Relaxed structures: F-43m BAs(100) on I4/mmm Ca4Bi2O(001)

4 cells of BAs(100) on 2 of Ca4Bi2O(001), with [011] along [1-10]; the film is strained by −1.2% and −1.2% in the plane and +0.7% along its normal. The learned potential PET-MAD placed the film on the substrate, for up to three pairs of terminations. DFT then relaxed up to 6 Å on each side of the interface, with the rest of the substrate held and the rest of the film rigid, and the same atoms of each slab alone.

The interface (40 As, 40 B, 12 Bi, 24 Ca and 6 O atoms), relaxed in r2SCAN+rVV10:
122
Lattice="4.7218 4.7218 0 -4.7218 4.7218 0 0 0 61.44" pbc="T T F"
Ca -0.003 4.722 6.69
Ca 4.719 4.722 6.69
Bi 2.355 2.361 6.834
Bi 2.355 7.083 6.834
Ca 0 2.36 9.217
Ca -2.363 4.721 9.215
O -0.001 4.72 9.152
Ca 2.358 4.721 9.215
O 4.721 4.72 9.152
Ca -0.001 7.082 9.217
Bi -2.361 2.361 11.535
Bi 2.361 2.361 11.535
Ca 0 0 11.906
Ca 0 4.722 11.906
Ca -2.361 2.361 14.764
Ca 2.361 2.361 14.764
Bi 0 0 15.135
Bi 0 4.722 15.135
O -2.361 2.361 17.452
Ca 0 2.361 17.452
O 2.361 2.361 17.452
Ca -2.361 4.722 17.452
Ca 2.361 4.722 17.452
Ca 0 7.083 17.452
Bi 0 0 19.768
Bi 0 4.722 19.768
Ca -2.361 2.361 20.139
Ca 2.361 2.361 20.139
Ca 0 0 22.997
Ca 0 4.722 22.997
Bi -2.361 2.361 23.368
Bi 2.361 2.361 23.368
O -0.012 0.018 25.322
Ca 0.004 2.309 25.621
Ca 2.414 4.714 25.62
O 0.039 4.694 25.663
Ca -2.41 4.754 25.661
Ca -0.027 7.136 25.67
Bi -2.461 2.478 27.903
Ca 0.104 4.566 28.072
Bi -2.311 7.014 28.126
Ca 4.07 5.088 29.261
As -3.247 3.655 30.345
As -0.672 5.811 30.422
B -1.947 4.701 31.525
B 0.418 7.095 31.533
B -0.222 1.72 31.935
B 3.362 5.316 31.886
As -0.795 3.489 32.739
As -3.175 5.836 32.743
As 1.634 5.917 32.734
As -0.723 8.306 32.751
B 0.445 4.679 33.893
B -1.967 7.088 33.883
B -2.008 2.406 34.024
B -4.269 4.67 34.042
As 1.598 3.523 35.145
As -0.762 5.886 35.107
As -0.774 1.174 35.165
As -3.131 3.535 35.244
B 0.413 2.35 36.368
B -1.948 4.711 36.368
B 2.774 4.711 36.368
B 0.413 7.072 36.368
As -0.768 3.53 37.572
As -3.129 5.891 37.572
As 1.593 5.891 37.572
As -0.768 8.252 37.572
B -1.948 2.35 38.775
B -4.309 4.711 38.775
B 0.413 4.711 38.775
B -1.948 7.072 38.775
As -0.768 1.169 39.979
As -3.129 3.53 39.979
As 1.593 3.53 39.979
As -0.768 5.891 39.979
B 0.413 2.35 41.183
B -1.948 4.711 41.183
B 2.774 4.711 41.183
B 0.413 7.072 41.183
As -0.768 3.53 42.387
As -3.129 5.891 42.387
As 1.593 5.891 42.387
As -0.768 8.252 42.387
B -1.948 2.35 43.591
B -4.309 4.711 43.591
B 0.413 4.711 43.591
B -1.948 7.072 43.591
As -0.768 1.169 44.795
As -3.129 3.53 44.795
As 1.593 3.53 44.795
As -0.768 5.891 44.795
B 0.413 2.35 45.999
B -1.948 4.711 45.999
B 2.774 4.711 45.999
B 0.413 7.072 45.999
As -0.768 3.53 47.203
As -3.129 5.891 47.203
As 1.593 5.891 47.203
As -0.768 8.252 47.203
B -1.948 2.35 48.407
B -4.309 4.711 48.407
B 0.413 4.711 48.407
B -1.948 7.072 48.407
As -3.117 3.543 49.554
As -0.774 5.886 49.554
As -0.754 1.185 49.66
As 1.584 3.523 49.659
B -1.943 4.713 50.733
B 0.416 7.075 50.667
B 2.776 4.714 50.855
B 0.415 2.352 50.96
As 1.557 5.935 51.98
As -0.725 8.22 51.98
As -0.834 3.604 52.118
As -3.054 5.825 52.112
B -2.485 2.806 53.004
B -3.854 4.179 53.007
B -0.033 5.253 53.008
B -1.409 6.627 53.01
As -0.474 6.196 54.764
As 1.301 7.967 54.766

The strained slab of F-43m BAs(100) alone (40 As and 40 B atoms), relaxed in r2SCAN+rVV10:
80
Lattice="4.7218 4.7218 0 -4.7218 4.7218 0 0 0 38.4" pbc="T T F"
As -1.275 6.404 7.09
As -3.543 3.951 7.187
B -1.975 4.764 8.165
B 0.365 7.104 8.165
B 1.029 2.943 8.667
B 2.187 4.101 8.667
As -0.77 3.594 9.346
As 1.536 5.899 9.346
As -3.121 5.913 9.475
As -0.784 8.25 9.475
B -1.935 2.342 10.53
B -4.338 4.746 10.641
B 0.401 4.729 10.648
B -1.899 7.028 10.723
As -0.788 1.196 11.825
As -3.124 3.531 11.798
As 1.597 3.533 11.845
As -0.744 5.874 11.889
B 0.416 2.352 13.041
B -1.945 4.713 13.041
B 2.777 4.713 13.041
B 0.416 7.074 13.041
As -0.764 3.533 14.245
As -3.125 5.894 14.245
As 1.597 5.894 14.245
As -0.764 8.255 14.245
B -1.944 2.352 15.449
B -4.305 4.713 15.449
B 0.416 4.713 15.449
B -1.945 7.074 15.449
As -0.764 1.172 16.653
As -3.125 3.533 16.653
As 1.597 3.533 16.653
As -0.764 5.894 16.653
B 0.416 2.352 17.857
B -1.945 4.713 17.857
B 2.777 4.713 17.857
B 0.416 7.074 17.857
As -0.764 3.533 19.061
As -3.125 5.894 19.061
As 1.597 5.894 19.061
As -0.764 8.255 19.061
B -1.944 2.352 20.264
B -4.305 4.713 20.264
B 0.416 4.713 20.264
B -1.945 7.074 20.264
As -0.764 1.172 21.468
As -3.125 3.533 21.468
As 1.597 3.533 21.468
As -0.764 5.894 21.468
B 0.416 2.352 22.672
B -1.945 4.713 22.672
B 2.777 4.713 22.672
B 0.416 7.074 22.672
As -0.764 3.533 23.876
As -3.125 5.894 23.876
As 1.597 5.894 23.876
As -0.764 8.255 23.876
B -1.944 2.352 25.08
B -4.305 4.713 25.08
B 0.416 4.713 25.08
B -1.945 7.074 25.08
As -3.113 3.545 26.227
As -0.77 5.889 26.227
As -0.75 1.187 26.333
As 1.588 3.525 26.333
B 0.42 7.077 27.34
B -1.939 4.716 27.407
B 2.78 4.716 27.528
B 0.418 2.354 27.633
As 1.561 5.937 28.654
As -0.721 8.222 28.654
As -0.831 3.606 28.791
As -3.05 5.828 28.786
B -2.481 2.808 29.678
B -3.85 4.181 29.68
B -0.029 5.255 29.681
B -1.405 6.63 29.684
As -0.47 6.199 31.438
As 1.305 7.969 31.439

The interface (40 As, 40 B, 12 Bi, 24 Ca and 6 O atoms), relaxed in r2SCAN+rVV10:
122
Lattice="4.7218 4.7218 0 -4.7218 4.7218 0 0 0 60.48" pbc="T T F"
Ca -0.003 4.722 6.671
Ca 4.719 4.722 6.671
Bi 2.355 2.361 6.814
Bi 2.355 7.083 6.814
O -0.001 4.72 9.132
O 4.721 4.72 9.132
Ca 0 2.36 9.197
Ca -2.363 4.721 9.196
Ca 2.358 4.721 9.196
Ca -0.001 7.082 9.197
Bi -2.361 2.361 11.515
Bi 2.361 2.361 11.515
Ca 0 0 11.886
Ca 0 4.722 11.886
Ca -2.361 2.361 14.744
Ca 2.361 2.361 14.744
Bi 0 0 15.116
Bi 0 4.722 15.116
O -2.361 2.361 17.432
Ca 0 2.361 17.432
O 2.361 2.361 17.432
Ca -2.361 4.722 17.432
Ca 2.361 4.722 17.432
Ca 0 7.083 17.432
Bi 0 0 19.748
Bi 0 4.722 19.748
Ca -2.361 2.361 20.119
Ca 2.361 2.361 20.119
Ca 0 0 22.977
Ca 0 4.722 22.977
Bi -2.361 2.361 23.349
Bi 2.361 2.361 23.349
O -4.721 4.721 25.35
O 0 4.721 25.408
Ca 0.037 2.352 25.61
Ca 2.37 4.685 25.61
Ca -2.369 4.757 25.61
Ca -0.036 7.09 25.611
Bi -2.36 7.08 27.941
Bi 2.361 7.081 27.898
Ca -4.719 4.722 28.936
Ca 0.001 4.716 28.901
B -1.775 2.942 30.268
B 1.776 6.492 30.269
As 0.004 2.239 31.129
As -2.478 4.721 31.129
As 2.48 4.714 31.129
As -0.002 7.197 31.128
B 1.171 3.547 32.257
B -1.169 5.887 32.256
B 3.555 5.885 32.45
B 1.168 8.271 32.45
As 0.001 4.717 33.52
As -2.36 7.078 33.511
As 2.362 7.078 33.61
As 0.001 9.439 33.641
B -1.172 3.545 34.765
B -3.527 5.911 34.773
B 1.173 5.89 34.765
B -1.193 8.245 34.773
As 0.001 2.356 35.972
As -2.36 4.717 35.972
As 2.362 4.717 35.972
As 0.001 7.078 35.972
B 1.181 3.537 37.176
B -1.18 5.898 37.176
B 3.542 5.898 37.176
B 1.181 8.259 37.176
As 0.001 4.717 38.38
As -2.36 7.078 38.38
As 2.362 7.078 38.38
As 0.001 9.439 38.38
B -1.179 3.537 39.584
B -3.54 5.898 39.584
B 1.181 5.898 39.584
B -1.179 8.259 39.584
As 0.001 2.356 40.787
As -2.36 4.717 40.787
As 2.362 4.717 40.787
As 0.001 7.078 40.787
B 1.181 3.537 41.991
B -1.18 5.898 41.991
B 3.542 5.898 41.991
B 1.181 8.259 41.991
As 0.001 4.717 43.195
As -2.36 7.078 43.195
As 2.362 7.078 43.195
As 0.001 9.439 43.195
B -1.179 3.537 44.399
B -3.54 5.898 44.399
B 1.181 5.898 44.399
B -1.179 8.259 44.399
As 0.001 2.356 45.603
As -2.36 4.717 45.603
As 2.362 4.717 45.603
As 0.001 7.078 45.603
B 1.181 3.537 46.807
B -1.18 5.898 46.807
B 3.542 5.898 46.807
B 1.181 8.259 46.807
As 0.001 4.717 48.011
As -2.36 7.078 48.011
As 2.362 7.078 48.011
As 0.001 9.439 48.011
B -1.179 3.536 49.17
B -3.539 5.896 49.19
B -1.179 8.258 49.212
B 1.181 5.897 49.26
As -0.01 2.373 50.358
As -2.344 4.705 50.358
As 2.391 4.693 50.46
As -0.025 7.108 50.461
B -1.056 1.133 51.601
B 1.229 3.417 51.6
B -3.577 3.653 51.605
B -1.292 5.937 51.605
As -2.319 2.391 52.764
As -0.025 4.683 52.765
As -4.466 4.97 52.953
As -2.603 6.832 52.952
B 1.165 5.92 53.639
B -1.225 3.588 53.871

The strained slab of F-43m BAs(100) alone (40 As and 40 B atoms), relaxed in r2SCAN+rVV10:
80
Lattice="4.7218 4.7218 0 -4.7218 4.7218 0 0 0 38.4" pbc="T T F"
B -0.59 4.123 7.494
B 0.599 5.312 7.493
As 0.07 2.33 8.124
As 2.391 4.651 8.123
As -2.382 4.783 8.124
As -0.062 7.104 8.123
B -1.193 1.192 9.301
B -3.52 3.519 9.301
B 1.195 3.527 9.39
B -1.185 5.908 9.39
As 0.004 9.438 10.532
As 0.003 4.716 10.617
As -2.357 7.078 10.613
As 2.365 7.077 10.551
B -1.184 3.53 11.779
B -3.546 5.889 11.773
B 1.19 5.904 11.779
B -1.169 8.267 11.772
As 0.003 2.356 12.982
As -2.358 4.716 12.982
As 2.364 4.717 12.982
As 0.003 7.077 12.982
B 1.183 3.536 14.186
B -1.178 5.897 14.186
B 3.544 5.897 14.186
B 1.183 8.258 14.186
As 0.003 4.716 15.39
As -2.358 7.077 15.39
As 2.364 7.077 15.39
As 0.003 9.438 15.39
B -1.178 3.536 16.594
B -3.539 5.897 16.594
B 1.183 5.897 16.594
B -1.178 8.258 16.594
As 0.003 2.356 17.798
As -2.358 4.716 17.798
As 2.364 4.717 17.798
As 0.003 7.077 17.798
B 1.183 3.536 19.002
B -1.178 5.897 19.002
B 3.544 5.897 19.002
B 1.183 8.258 19.002
As 0.003 4.716 20.206
As -2.358 7.077 20.206
As 2.364 7.077 20.206
As 0.003 9.438 20.206
B -1.178 3.536 21.41
B -3.539 5.897 21.41
B 1.183 5.897 21.41
B -1.178 8.258 21.41
As 0.003 2.356 22.614
As -2.358 4.716 22.614
As 2.364 4.717 22.614
As 0.003 7.077 22.614
B 1.183 3.536 23.817
B -1.178 5.897 23.817
B 3.544 5.897 23.817
B 1.183 8.258 23.817
As 0.003 4.716 25.021
As -2.358 7.077 25.021
As 2.364 7.077 25.021
As 0.003 9.438 25.021
B -1.177 3.535 26.181
B -3.538 5.896 26.2
B -1.177 8.257 26.223
B 1.183 5.897 26.271
As -0.009 2.372 27.369
As -2.342 4.705 27.368
As 2.393 4.692 27.47
As -0.023 7.107 27.471
B -1.054 1.132 28.612
B 1.231 3.417 28.61
B -3.575 3.653 28.616
B -1.29 5.936 28.615
As -2.317 2.391 29.774
As -0.024 4.682 29.775
As -4.464 4.97 29.964
As -2.601 6.832 29.963
B 1.167 5.919 30.649
B -1.223 3.587 30.881
